Relaxed structures from a DFT study of Cu on Ta's site at the 1/2⟨111⟩ screw dislocation in Ta (Im-3m)

They can include metastable forms and reference structures, such as a clean host or a free molecule. Learned potentials proposed many of the starting structures, and made any amorphous part.

The defect in the dipole's cell (CuTa404), relaxed in PBEsol with the first 222 atoms held:
405
Lattice="20.1175 -20.9409 1.3583 20.1175 20.9409 -1.3583 0 0 8.5265" pbc="T T T"
Ta 20.804 17.443 -1.094
Ta 27.516 10.471 -0.531
Ta 23.479 8.151 -0.363
Ta 23.48 12.792 -0.355
Ta 19.458 5.823 -0.274
Ta 19.456 10.471 -0.34
Ta 19.476 1.164 -0.065
Ta 19.476 19.778 -0.01
Ta 15.485 -1.178 0.117
Ta 10.098 3.543 0.249
Ta 4.705 -1.177 0.336
Ta 30.211 5.833 0.265
Ta 11.452 -3.509 0.509
Ta 26.17 8.152 0.489
Ta 26.17 12.791 0.496
Ta 11.443 -8.153 0.598
Ta 18.118 8.146 0.607
Ta 22.138 10.472 0.596
Ta 8.746 1.156 0.714
Ta 4.737 3.485 0.741
Ta 22.137 5.828 0.661
Ta 22.138 15.115 0.682
Ta 18.129 3.491 0.756
Ta 7.401 -5.836 0.891
Ta 14.124 1.143 0.868
Ta 18.154 -1.172 1.024
Ta 32.905 5.837 1.008
Ta 18.167 -15.114 1.217
Ta 3.366 -3.504 1.169
Ta 7.351 -1.213 1.179
Ta 18.167 -10.471 1.303
Ta 14.141 -3.52 1.258
Ta 28.863 8.154 1.301
Ta 14.135 -12.79 1.402
Ta 14.135 -8.151 1.41
Ta 3.385 1.16 1.489
Ta 12.771 3.489 1.484
Ta 24.823 5.833 1.543
Ta 24.824 10.471 1.48
Ta 10.094 -10.47 1.628
Ta 10.095 -5.832 1.634
Ta 10.096 -1.192 1.639
Ta 16.785 5.818 1.579
Ta 20.797 8.15 1.568
Ta 20.796 12.794 1.581
Ta 24.825 15.109 1.56
Ta 20.803 3.499 1.711
Ta 20.804 17.443 1.748
Ta 16.803 1.158 1.829
Ta 20.829 -19.777 1.908
Ta 7.421 3.49 1.853
Ta 6.049 -3.521 2.023
Ta 16.822 -17.436 2.087
Ta 20.845 -15.119 2.147
Ta 16.823 -3.507 2.117
Ta 12.84 -1.213 2.105
Ta 31.56 8.154 2.078
Ta 16.825 -12.791 2.253
Ta 16.826 -8.151 2.261
Ta 2.035 -1.172 2.281
Ta 27.516 10.471 2.311
Ta 12.789 -10.47 2.43
Ta 12.789 -5.837 2.379
Ta 6.066 1.143 2.444
Ta 27.517 5.838 2.362
Ta 38.271 1.172 2.46
Ta 23.479 8.151 2.48
Ta 19.456 10.471 2.502
Ta 23.48 12.792 2.488
Ta 11.444 1.152 2.59
Ta 15.453 3.483 2.594
Ta 19.458 5.823 2.568
Ta 8.746 -8.153 2.663
Ta 8.739 -3.509 2.764
Ta 19.476 1.164 2.777
Ta 19.476 19.778 2.833
Ta 19.501 -17.442 2.993
Ta 15.485 -1.178 2.959
Ta 10.098 3.543 3.091
Ta 30.211 5.833 3.107
Ta 15.48 -15.108 3.181
Ta 19.509 -12.793 3.16
Ta 15.482 -5.833 3.197
Ta 4.705 -1.177 3.178
Ta 15.481 -10.47 3.261
Ta 26.17 8.152 3.331
Ta 26.17 12.791 3.339
Ta 11.443 -8.153 3.44
Ta 11.452 -3.509 3.352
Ta 18.118 8.146 3.449
Ta 22.138 10.472 3.438
Ta 22.137 5.828 3.503
Ta 22.138 15.115 3.524
Ta 8.746 1.156 3.556
Ta 4.737 3.485 3.583
Ta 18.129 3.491 3.598
Ta 7.401 -5.836 3.733
Ta 14.124 1.143 3.71
Ta 32.905 5.837 3.85
Ta 22.175 -17.45 3.944
Ta 18.154 -1.172 3.866
Ta 3.366 -3.504 4.011
Ta 7.351 -1.213 4.021
Ta 18.167 -15.114 4.059
Ta 18.167 -10.471 4.145
Ta 14.141 -3.52 4.1
Ta 28.863 8.154 4.143
Ta 14.135 -12.79 4.245
Ta 14.135 -8.151 4.252
Ta 3.385 1.16 4.331
Ta 12.771 3.489 4.326
Ta 24.824 10.471 4.322
Ta 16.785 5.818 4.422
Ta 24.823 5.833 4.386
Ta 20.797 8.15 4.41
Ta 20.796 12.794 4.423
Ta 24.825 15.109 4.402
Ta 10.094 -10.47 4.47
Ta 10.095 -5.832 4.476
Ta 10.096 -1.192 4.481
Ta 20.803 3.499 4.553
Ta 20.804 17.443 4.59
Ta 16.803 1.158 4.671
Ta 7.421 3.49 4.695
Ta 20.829 -19.777 4.751
Ta 16.822 -17.436 4.93
Ta 6.049 -3.521 4.865
Ta 12.84 -1.213 4.947
Ta 31.56 8.154 4.92
Ta 20.845 -15.119 4.989
Ta 16.823 -3.507 4.959
Ta 16.824 -12.791 5.095
Ta 16.826 -8.151 5.103
Ta 2.035 -1.172 5.123
Ta 12.789 -5.837 5.221
Ta 27.517 5.837 5.204
Ta 27.516 10.471 5.153
Ta 12.789 -10.47 5.272
Ta 6.066 1.143 5.286
Ta 38.271 1.172 5.302
Ta 23.479 8.151 5.322
Ta 19.456 10.471 5.344
Ta 23.48 12.792 5.33
Ta 11.444 1.152 5.432
Ta 15.453 3.483 5.436
Ta 19.458 5.823 5.41
Ta 8.746 -8.153 5.505
Ta 8.739 -3.509 5.606
Ta 19.476 1.164 5.619
Ta 19.476 19.778 5.675
Ta 19.501 -17.442 5.835
Ta 15.485 -1.178 5.801
Ta 10.098 3.543 5.934
Ta 30.211 5.833 5.949
Ta 15.48 -15.108 6.023
Ta 19.509 -12.793 6.002
Ta 15.482 -5.833 6.039
Ta 4.705 -1.177 6.02
Ta 15.481 -10.47 6.103
Ta 11.452 -3.509 6.194
Ta 26.17 8.152 6.173
Ta 26.17 12.791 6.181
Ta 11.443 -8.153 6.282
Ta 22.137 5.828 6.345
Ta 18.118 8.146 6.291
Ta 22.138 10.472 6.28
Ta 8.746 1.156 6.398
Ta 4.736 3.485 6.425
Ta 18.129 3.491 6.441
Ta 22.138 15.115 6.365
Ta 7.401 -5.836 6.575
Ta 14.124 1.143 6.553
Ta 18.154 -1.172 6.708
Ta 32.905 5.837 6.692
Ta 22.175 -17.45 6.786
Ta 18.167 -15.114 6.901
Ta 3.366 -3.504 6.854
Ta 14.141 -3.52 6.942
Ta 7.351 -1.213 6.863
Ta 18.167 -10.471 6.987
Ta 28.863 8.154 6.985
Ta 14.135 -12.79 7.087
Ta 14.135 -8.151 7.094
Ta 3.385 1.16 7.173
Ta 12.771 3.489 7.168
Ta 24.823 5.833 7.227
Ta 24.824 10.471 7.163
Ta 24.825 15.109 7.244
Ta 10.094 -10.47 7.313
Ta 10.095 -5.832 7.318
Ta 10.096 -1.192 7.323
Ta 16.785 5.818 7.263
Ta 20.797 8.15 7.252
Ta 20.796 12.794 7.264
Ta 20.803 3.499 7.395
Ta 16.803 1.158 7.513
Ta 7.421 3.49 7.536
Ta 20.829 -19.777 7.593
Ta 6.049 -3.521 7.707
Ta 16.822 -17.436 7.772
Ta 20.845 -15.119 7.831
Ta 16.823 -3.507 7.802
Ta 12.839 -1.213 7.789
Ta 31.56 8.154 7.762
Ta 16.824 -12.791 7.938
Ta 16.826 -8.151 7.946
Ta 2.035 -1.172 7.965
Ta 27.517 5.838 8.046
Ta 12.789 -10.47 8.114
Ta 12.789 -5.837 8.063
Ta 6.066 1.143 8.128
Ta 38.271 1.173 8.144
Ta 8.746 -8.153 8.347
Ta 11.444 1.152 8.274
Ta 15.453 3.483 8.277
Ta 8.739 -3.509 8.448
Ta 19.501 -17.442 8.678
Ta 19.508 -12.793 8.845
Ta 15.48 -15.108 8.865
Ta 15.481 -10.47 8.946
Ta 15.482 -5.833 8.882
Ta 22.175 -17.45 9.629
Ta 11.427 10.479 -0.597
Ta 15.444 8.145 -0.404
Ta 15.438 12.8 -0.384
Ta 23.482 3.507 -0.22
Ta 19.458 15.121 -0.248
Ta 34.257 3.519 -0.124
Ta 6.075 5.817 -0.018
Ta 30.207 1.191 0.268
Ta 10.094 8.149 0.269
Ta 27.566 -3.527 0.383
Ta 36.916 -1.162 0.41
Ta 27.546 -8.145 0.536
Ta 14.114 5.817 0.53
Ta 14.101 10.474 0.486
Ta 26.166 3.518 0.637
Ta 18.118 12.798 0.622
Ta 32.956 1.21 0.722
Ta 31.527 -5.833 0.814
Ta 18.128 17.451 0.797
Ta 22.156 1.17 0.871
Ta 26.19 -1.156 1.019
Ta 22.192 -3.496 1.134
Ta 8.749 5.827 1.105
Ta 18.173 -5.827 1.237
Ta 35.561 -3.488 1.162
Ta 31.56 -1.166 1.167
Ta 22.189 -12.794 1.276
Ta 22.201 -8.138 1.286
Ta 26.204 -10.467 1.421
Ta 26.222 -5.819 1.357
Ta 28.853 3.51 1.39
Ta 12.771 8.145 1.372
Ta 12.762 12.806 1.393
Ta 16.777 10.474 1.517
Ta 35.6 1.175 1.563
Ta 16.779 15.125 1.61
Ta 30.218 -8.164 1.658
Ta 30.217 -3.527 1.678
Ta 24.826 1.172 1.777
Ta 34.225 -5.817 1.931
Ta 20.835 -1.166 1.959
Ta 31.566 3.507 1.979
Ta 24.88 -3.493 2.12
Ta 28.853 -1.16 2.139
Ta 20.854 -10.468 2.236
Ta 20.853 -5.82 2.169
Ta 24.865 -12.792 2.291
Ta 24.886 -8.134 2.29
Ta 34.233 -1.151 2.299
Ta 11.441 5.825 2.251
Ta 11.433 10.469 2.256
Ta 15.444 8.145 2.438
Ta 28.871 -10.461 2.504
Ta 28.876 -5.825 2.476
Ta 15.435 12.802 2.458
Ta 27.468 1.212 2.629
Ta 23.482 3.506 2.621
Ta 19.458 15.12 2.594
Ta 34.256 3.519 2.719
Ta 6.075 5.815 2.825
Ta 32.879 -3.504 2.907
Ta 23.508 -1.163 2.9
Ta 19.506 -3.499 3.028
Ta 23.52 -15.122 3.133
Ta 30.205 1.193 3.11
Ta 10.092 8.148 3.11
Ta 23.529 -10.464 3.222
Ta 19.512 -8.148 3.171
Ta 23.525 -5.816 3.157
Ta 27.547 -3.498 3.223
Ta 36.917 -1.162 3.253
Ta 14.103 10.476 3.328
Ta 27.536 -12.793 3.363
Ta 27.55 -8.129 3.374
Ta 14.114 5.817 3.374
Ta 26.166 3.522 3.479
Ta 18.115 12.798 3.465
Ta 32.955 1.211 3.564
Ta 18.127 17.451 3.641
Ta 31.536 -5.824 3.672
Ta 22.15 1.172 3.713
Ta 26.179 -1.142 3.86
Ta 8.749 5.827 3.948
Ta 22.187 -3.49 3.976
Ta 35.56 -3.486 4.006
Ta 31.555 -1.162 4.013
Ta 22.187 -12.794 4.119
Ta 22.198 -8.141 4.13
Ta 18.171 -5.827 4.081
Ta 26.211 -5.806 4.189
Ta 28.855 3.512 4.232
Ta 12.769 8.151 4.212
Ta 12.749 12.805 4.247
Ta 26.198 -10.47 4.26
Ta 35.6 1.175 4.406
Ta 16.776 10.473 4.359
Ta 30.199 -8.13 4.498
Ta 30.188 -3.551 4.522
Ta 16.779 15.126 4.453
Ta 24.819 1.181 4.615
Ta 34.227 -5.813 4.768
Ta 20.832 -1.166 4.802
Ta 31.568 3.507 4.822
Ta 20.856 -5.821 5.012
Ta 24.853 -3.488 4.968
Ta 28.859 -1.143 4.981
Ta 24.863 -12.797 5.13
Ta 20.853 -10.466 5.078
Ta 24.875 -8.127 5.145
Ta 34.232 -1.153 5.141
Ta 11.441 5.826 5.093
Ta 11.428 10.475 5.095
Ta 28.88 -10.459 5.35
Ta 15.442 8.144 5.28
Ta 15.433 12.805 5.3
Ta 28.849 -5.824 5.377
Ta 19.455 15.121 5.437
Ta 27.466 1.216 5.471
Ta 23.483 3.506 5.465
Ta 34.257 3.518 5.562
Ta 23.506 -1.159 5.743
Ta 6.076 5.817 5.667
Ta 32.859 -3.504 5.753
Ta 19.505 -3.499 5.871
Ta 23.521 -15.121 5.976
Ta 19.511 -8.147 6.014
Ta 23.533 -5.815 5.995
Ta 30.204 1.192 5.954
Ta 10.092 8.148 5.954
Ta 23.532 -10.465 6.064
Ta 27.514 -3.45 6.054
Ta 36.915 -1.163 6.096
Ta 27.535 -12.791 6.205
Ta 27.533 -8.161 6.215
Ta 14.114 5.815 6.215
Ta 14.103 10.475 6.169
Ta 26.166 3.521 6.323
Ta 18.114 12.798 6.307
Ta 32.95 1.203 6.405
Ta 31.529 -5.832 6.505
Ta 18.125 17.451 6.482
Ta 22.151 1.171 6.556
Ta 26.183 -1.14 6.71
Ta 22.188 -3.492 6.821
Ta 35.554 -3.49 6.848
Ta 31.543 -1.177 6.849
Ta 8.749 5.826 6.789
Ta 18.171 -5.827 6.922
Ta 22.188 -12.792 6.961
Ta 22.197 -8.141 6.971
Ta 26.246 -5.81 7.049
Ta 26.205 -10.459 7.114
Ta 28.854 3.51 7.075
Ta 12.771 8.147 7.058
Ta 12.754 12.801 7.082
Ta 35.597 1.173 7.248
Ta 16.778 10.473 7.201
Ta 30.201 -8.145 7.34
Ta 16.776 15.125 7.293
Ta 30.176 -3.583 7.359
Ta 24.821 1.176 7.459
Ta 34.201 -5.816 7.618
Ta 20.832 -1.166 7.645
Ta 31.566 3.506 7.662
Ta 24.88 -3.493 7.811
Ta 28.866 -1.164 7.831
Ta 20.852 -10.467 7.921
Ta 20.859 -5.822 7.856
Ta 11.44 5.826 7.935
Ta 24.863 -12.795 7.972
Ta 24.884 -8.133 7.983
Ta 34.23 -1.153 7.981
Ta 28.875 -10.461 8.19
Cu 28.88 -5.888 8.208
Ta 27.471 1.207 8.315
Ta 32.861 -3.504 8.592
Ta 23.511 -1.167 8.587
Ta 19.509 -3.499 8.712
Ta 23.52 -15.123 8.819
Ta 23.553 -5.816 8.831
Ta 23.529 -10.465 8.907
Ta 19.514 -8.148 8.855
Ta 27.537 -12.795 9.046

The defect in the dipole's cell (CuTa404), relaxed in PBEsol with the first 222 atoms held:
405
Lattice="20.1175 -20.9409 1.3583 20.1175 20.9409 -1.3583 0 0 8.5265" pbc="T T T"
Ta 20.804 17.443 -1.094
Ta 27.516 10.471 -0.531
Ta 15.443 8.143 -0.408
Ta 23.479 8.151 -0.363
Ta 15.443 12.799 -0.393
Ta 23.48 12.792 -0.355
Ta 19.458 5.823 -0.274
Ta 19.456 10.471 -0.34
Ta 23.482 3.508 -0.218
Ta 19.46 15.12 -0.248
Ta 19.476 1.164 -0.065
Ta 19.476 19.778 -0.01
Ta 10.098 3.543 0.249
Ta 4.705 -1.177 0.336
Ta 30.21 1.193 0.26
Ta 30.211 5.833 0.265
Ta 36.921 -1.159 0.41
Ta 11.452 -3.509 0.509
Ta 14.115 5.815 0.529
Ta 26.17 8.152 0.489
Ta 14.104 10.471 0.475
Ta 26.17 12.791 0.496
Ta 26.166 3.521 0.641
Ta 18.118 8.146 0.607
Ta 22.138 10.472 0.596
Ta 18.118 12.797 0.62
Ta 8.746 1.156 0.714
Ta 32.955 1.214 0.72
Ta 22.137 5.828 0.661
Ta 22.138 15.115 0.682
Ta 31.557 -5.825 0.795
Ta 18.129 3.491 0.756
Ta 18.13 17.451 0.797
Ta 7.401 -5.836 0.891
Ta 14.124 1.143 0.868
Ta 22.152 1.173 0.875
Ta 3.366 -3.504 1.169
Ta 35.57 -3.484 1.158
Ta 7.351 -1.213 1.179
Ta 31.56 -1.156 1.185
Ta 28.863 8.154 1.301
Ta 28.854 3.51 1.389
Ta 12.771 8.145 1.365
Ta 12.771 12.797 1.38
Ta 12.771 3.489 1.484
Ta 24.823 5.833 1.543
Ta 16.779 10.472 1.513
Ta 24.824 10.471 1.48
Ta 10.095 -5.832 1.634
Ta 30.208 -3.543 1.65
Ta 10.096 -1.192 1.639
Ta 16.785 5.818 1.579
Ta 20.797 8.15 1.568
Ta 20.796 12.794 1.581
Ta 16.786 15.125 1.607
Ta 24.825 15.109 1.56
Ta 20.803 3.499 1.711
Ta 20.804 17.443 1.748
Ta 16.803 1.158 1.829
Ta 24.821 1.179 1.782
Ta 34.231 -5.815 1.916
Ta 6.049 -3.521 2.023
Ta 31.567 3.509 1.977
Ta 12.84 -1.213 2.105
Ta 28.862 -1.151 2.151
Ta 11.442 5.825 2.249
Ta 2.035 -1.172 2.281
Ta 34.24 -1.143 2.297
Ta 27.516 10.471 2.311
Ta 27.517 5.838 2.362
Ta 15.443 8.143 2.435
Ta 15.443 12.799 2.449
Ta 23.479 8.151 2.48
Ta 19.456 10.471 2.502
Ta 23.48 12.792 2.488
Ta 11.444 1.152 2.59
Ta 27.466 1.213 2.636
Ta 15.453 3.483 2.594
Ta 23.482 3.508 2.624
Ta 19.458 5.823 2.568
Ta 19.46 15.12 2.594
Ta 8.746 -8.153 2.663
Ta 8.739 -3.509 2.764
Ta 19.476 1.164 2.777
Ta 19.476 19.778 2.833
Ta 32.885 -3.49 2.888
Ta 30.21 1.193 3.102
Ta 10.098 3.543 3.091
Ta 30.211 5.833 3.107
Ta 4.705 -1.177 3.178
Ta 36.921 -1.159 3.252
Ta 26.17 8.152 3.331
Ta 14.104 10.471 3.317
Ta 26.17 12.791 3.339
Ta 11.452 -3.509 3.352
Ta 14.115 5.815 3.371
Ta 18.118 8.146 3.449
Ta 22.138 10.472 3.438
Ta 26.166 3.521 3.483
Ta 22.137 5.828 3.503
Ta 18.118 12.796 3.462
Ta 22.138 15.115 3.524
Ta 31.557 -5.825 3.637
Ta 8.746 1.156 3.556
Ta 32.955 1.214 3.562
Ta 18.129 3.491 3.598
Ta 18.13 17.451 3.639
Ta 7.401 -5.836 3.733
Ta 14.124 1.143 3.71
Ta 22.152 1.173 3.717
Ta 3.366 -3.504 4.011
Ta 35.569 -3.484 4
Ta 7.351 -1.213 4.021
Ta 31.56 -1.156 4.027
Ta 28.863 8.154 4.143
Ta 28.854 3.51 4.232
Ta 12.771 8.145 4.207
Ta 12.771 12.797 4.222
Ta 12.771 3.489 4.326
Ta 24.824 10.471 4.322
Ta 16.785 5.818 4.422
Ta 24.823 5.833 4.386
Ta 20.797 8.15 4.41
Ta 16.779 10.472 4.355
Ta 20.796 12.794 4.423
Ta 16.786 15.125 4.449
Ta 24.825 15.109 4.402
Ta 10.095 -5.832 4.476
Ta 30.208 -3.543 4.492
Ta 10.096 -1.192 4.481
Ta 24.821 1.179 4.624
Ta 20.803 3.499 4.553
Ta 20.804 17.443 4.59
Ta 16.803 1.158 4.671
Ta 34.231 -5.815 4.759
Ta 31.567 3.509 4.819
Ta 6.049 -3.521 4.865
Ta 12.84 -1.213 4.947
Ta 28.862 -1.152 4.993
Ta 2.035 -1.172 5.123
Ta 34.24 -1.143 5.139
Ta 11.441 5.825 5.091
Ta 27.517 5.837 5.204
Ta 27.516 10.471 5.153
Ta 15.443 8.143 5.277
Ta 23.479 8.151 5.322
Ta 19.456 10.471 5.344
Ta 15.443 12.799 5.292
Ta 23.48 12.792 5.33
Ta 11.444 1.152 5.432
Ta 15.453 3.483 5.436
Ta 19.458 5.823 5.41
Ta 19.46 15.12 5.436
Ta 8.746 -8.153 5.505
Ta 27.466 1.213 5.478
Ta 23.482 3.508 5.466
Ta 8.739 -3.509 5.606
Ta 19.476 1.164 5.619
Ta 32.885 -3.489 5.73
Ta 19.476 19.778 5.675
Ta 30.21 1.193 5.944
Ta 10.098 3.543 5.934
Ta 30.211 5.833 5.949
Ta 4.705 -1.177 6.02
Ta 36.921 -1.159 6.094
Ta 11.452 -3.509 6.194
Ta 14.115 5.815 6.213
Ta 26.17 8.152 6.173
Ta 14.104 10.471 6.159
Ta 26.17 12.791 6.181
Ta 26.166 3.521 6.325
Ta 22.137 5.828 6.345
Ta 18.118 8.146 6.291
Ta 22.138 10.472 6.28
Ta 18.118 12.796 6.304
Ta 8.746 1.156 6.398
Ta 32.955 1.214 6.405
Ta 18.129 3.491 6.441
Ta 22.138 15.115 6.365
Ta 31.557 -5.825 6.479
Ta 18.13 17.451 6.481
Ta 7.401 -5.836 6.575
Ta 14.124 1.143 6.553
Ta 22.152 1.173 6.559
Ta 35.569 -3.484 6.842
Ta 3.366 -3.504 6.854
Ta 7.351 -1.213 6.863
Ta 31.56 -1.156 6.869
Ta 12.771 8.145 7.049
Ta 28.863 8.154 6.985
Ta 28.854 3.51 7.073
Ta 12.771 12.797 7.063
Ta 12.771 3.489 7.168
Ta 24.823 5.833 7.227
Ta 16.779 10.472 7.197
Ta 24.824 10.471 7.163
Ta 24.825 15.109 7.244
Ta 10.095 -5.832 7.318
Ta 30.208 -3.543 7.334
Ta 10.096 -1.192 7.323
Ta 16.785 5.818 7.263
Ta 20.797 8.15 7.252
Ta 20.796 12.794 7.264
Ta 16.786 15.125 7.291
Ta 20.803 3.499 7.395
Ta 16.803 1.158 7.513
Ta 24.821 1.179 7.466
Ta 34.231 -5.815 7.6
Ta 6.049 -3.521 7.707
Ta 31.567 3.509 7.661
Ta 12.839 -1.213 7.789
Ta 28.862 -1.152 7.835
Ta 11.442 5.825 7.933
Ta 2.035 -1.172 7.965
Ta 34.24 -1.143 7.981
Ta 27.517 5.838 8.046
Ta 8.746 -8.153 8.347
Ta 11.444 1.152 8.274
Ta 27.466 1.213 8.32
Ta 15.453 3.483 8.277
Ta 8.739 -3.509 8.448
Ta 32.885 -3.489 8.572
Ta 11.429 10.471 -0.602
Ta 34.258 3.522 -0.125
Ta 6.071 5.821 -0.013
Ta 15.486 -1.181 0.116
Ta 10.093 8.146 0.263
Ta 27.535 -3.49 0.416
Ta 27.526 -8.146 0.533
Ta 11.443 -8.153 0.599
Ta 4.733 3.492 0.743
Ta 18.155 -1.173 1.024
Ta 26.181 -1.144 1.032
Ta 32.908 5.839 1.008
Ta 22.173 -3.497 1.145
Ta 8.746 5.827 1.104
Ta 18.165 -15.115 1.207
Ta 18.167 -5.826 1.23
Ta 22.176 -12.78 1.28
Ta 18.185 -10.471 1.304
Ta 22.177 -8.162 1.294
Ta 14.141 -3.522 1.257
Ta 14.141 -12.789 1.404
Ta 26.202 -10.47 1.417
Ta 14.141 -8.151 1.412
Ta 26.188 -5.82 1.374
Ta 3.385 1.161 1.489
Ta 10.096 -10.47 1.631
Ta 30.21 -8.146 1.636
Ta 35.602 1.181 1.562
Ta 20.83 -19.773 1.908
Ta 7.419 3.491 1.854
Ta 20.83 -1.167 1.965
Ta 16.823 -17.434 2.084
Ta 20.848 -15.105 2.15
Ta 16.825 -3.509 2.115
Ta 24.849 -3.49 2.15
Ta 31.561 8.156 2.079
Ta 20.85 -5.837 2.178
Ta 11.427 10.471 2.24
Ta 16.836 -12.778 2.257
Ta 24.845 -12.791 2.3
Ta 20.845 -10.472 2.256
Ta 16.838 -8.164 2.267
Ta 24.845 -8.15 2.315
Ta 12.798 -10.47 2.431
Ta 12.791 -5.839 2.38
Ta 6.064 1.145 2.444
Ta 28.872 -10.471 2.498
Ta 28.861 -5.826 2.493
Ta 38.273 1.175 2.459
Ta 34.258 3.524 2.718
Ta 6.072 5.82 2.828
Ta 23.502 -1.159 2.913
Ta 19.502 -17.434 2.991
Ta 19.503 -3.507 3.029
Ta 15.486 -1.181 2.959
Ta 23.515 -15.116 3.139
Ta 19.504 -12.799 3.15
Ta 10.092 8.146 3.105
Ta 15.487 -15.103 3.179
Ta 23.523 -10.47 3.227
Ta 19.506 -8.145 3.164
Ta 15.489 -5.837 3.196
Ta 23.517 -5.825 3.167
Ta 15.492 -10.47 3.268
Ta 27.533 -3.49 3.258
Ta 27.528 -12.793 3.362
Ta 11.444 -8.155 3.442
Ta 27.527 -8.148 3.377
Ta 4.734 3.492 3.588
Ta 32.907 5.838 3.85
Ta 22.172 -17.443 3.946
Ta 18.156 -1.175 3.866
Ta 26.181 -1.144 3.873
Ta 8.747 5.827 3.947
Ta 22.173 -3.497 3.988
Ta 18.176 -15.099 4.063
Ta 22.177 -12.78 4.122
Ta 22.178 -8.159 4.137
Ta 18.177 -5.843 4.084
Ta 14.142 -3.523 4.1
Ta 14.143 -12.788 4.246
Ta 18.193 -10.471 4.15
Ta 26.188 -5.82 4.214
Ta 26.182 -10.471 4.27
Ta 14.143 -8.152 4.254
Ta 3.384 1.163 4.331
Ta 35.601 1.179 4.405
Ta 10.095 -10.47 4.471
Ta 30.209 -8.146 4.478
Ta 7.42 3.493 4.696
Ta 20.83 -19.774 4.75
Ta 20.83 -1.167 4.807
Ta 16.826 -17.431 4.925
Ta 31.563 8.154 4.921
Ta 20.846 -15.101 4.988
Ta 20.847 -5.841 5.016
Ta 16.827 -3.513 4.955
Ta 24.85 -3.489 4.994
Ta 16.842 -12.781 5.095
Ta 24.847 -12.79 5.136
Cu 20.864 -10.471 5.081
Ta 16.843 -8.16 5.104
Ta 11.428 10.471 5.083
Ta 24.847 -8.152 5.151
Ta 12.791 -5.838 5.221
Ta 12.796 -10.47 5.276
Ta 28.868 -10.47 5.338
Ta 28.862 -5.827 5.335
Ta 6.064 1.146 5.287
Ta 38.271 1.175 5.3
Ta 34.259 3.522 5.559
Ta 6.069 5.819 5.669
Ta 19.504 -17.435 5.833
Ta 15.485 -1.18 5.802
Ta 23.501 -1.16 5.754
Ta 19.505 -3.506 5.871
Ta 10.093 8.146 5.947
Ta 15.485 -15.102 6.02
Ta 23.511 -15.108 5.974
Ta 19.52 -12.773 5.996
Ta 19.521 -8.171 6.011
Ta 15.487 -5.839 6.037
Ta 23.512 -5.832 6.002
Ta 15.499 -10.47 6.099
Ta 23.51 -10.472 6.073
Ta 27.534 -3.491 6.1
Ta 27.529 -12.796 6.203
Ta 27.528 -8.145 6.218
Ta 11.445 -8.153 6.283
Ta 4.735 3.487 6.428
Ta 18.154 -1.175 6.707
Ta 26.181 -1.145 6.716
Ta 32.908 5.838 6.691
Ta 22.174 -17.442 6.787
Ta 22.175 -3.497 6.829
Ta 8.746 5.828 6.789
Ta 18.173 -15.105 6.895
Ta 18.175 -5.836 6.917
Ta 14.143 -3.521 6.941
Ta 22.189 -12.797 6.969
Ta 18.163 -10.471 6.997
Ta 22.191 -8.142 6.983
Ta 14.143 -12.786 7.088
Ta 26.194 -10.471 7.106
Ta 14.142 -8.154 7.095
Ta 26.185 -5.819 7.056
Ta 3.384 1.161 7.173
Ta 35.602 1.179 7.245
Ta 10.097 -10.47 7.313
Ta 30.21 -8.146 7.32
Ta 7.42 3.492 7.538
Ta 20.829 -19.774 7.593
Ta 20.829 -1.167 7.649
Ta 16.827 -17.429 7.77
Ta 20.842 -15.1 7.825
Ta 16.828 -3.514 7.801
Ta 24.852 -3.485 7.835
Ta 31.561 8.154 7.763
Ta 16.841 -12.786 7.932
Ta 20.847 -10.469 7.907
Ta 16.842 -8.155 7.941
Ta 20.843 -5.841 7.853
Ta 24.85 -12.788 7.973
Ta 24.85 -8.153 7.988
Ta 12.791 -10.47 8.117
Ta 12.792 -5.838 8.063
Ta 6.064 1.145 8.129
Ta 38.272 1.173 8.144
Ta 28.867 -10.471 8.182
Ta 28.861 -5.827 8.178
Ta 23.501 -1.159 8.596
Ta 19.504 -17.436 8.675
Ta 19.505 -3.505 8.712
Ta 23.52 -15.124 8.828
Ta 19.518 -12.775 8.842
Ta 15.484 -15.103 8.862
Ta 23.507 -10.47 8.916
Ta 19.517 -8.166 8.856
Ta 15.486 -5.839 8.88
Ta 23.521 -5.816 8.856
Ta 27.526 -12.795 9.045
Ta 15.479 -10.471 8.955
Ta 22.172 -17.442 9.63
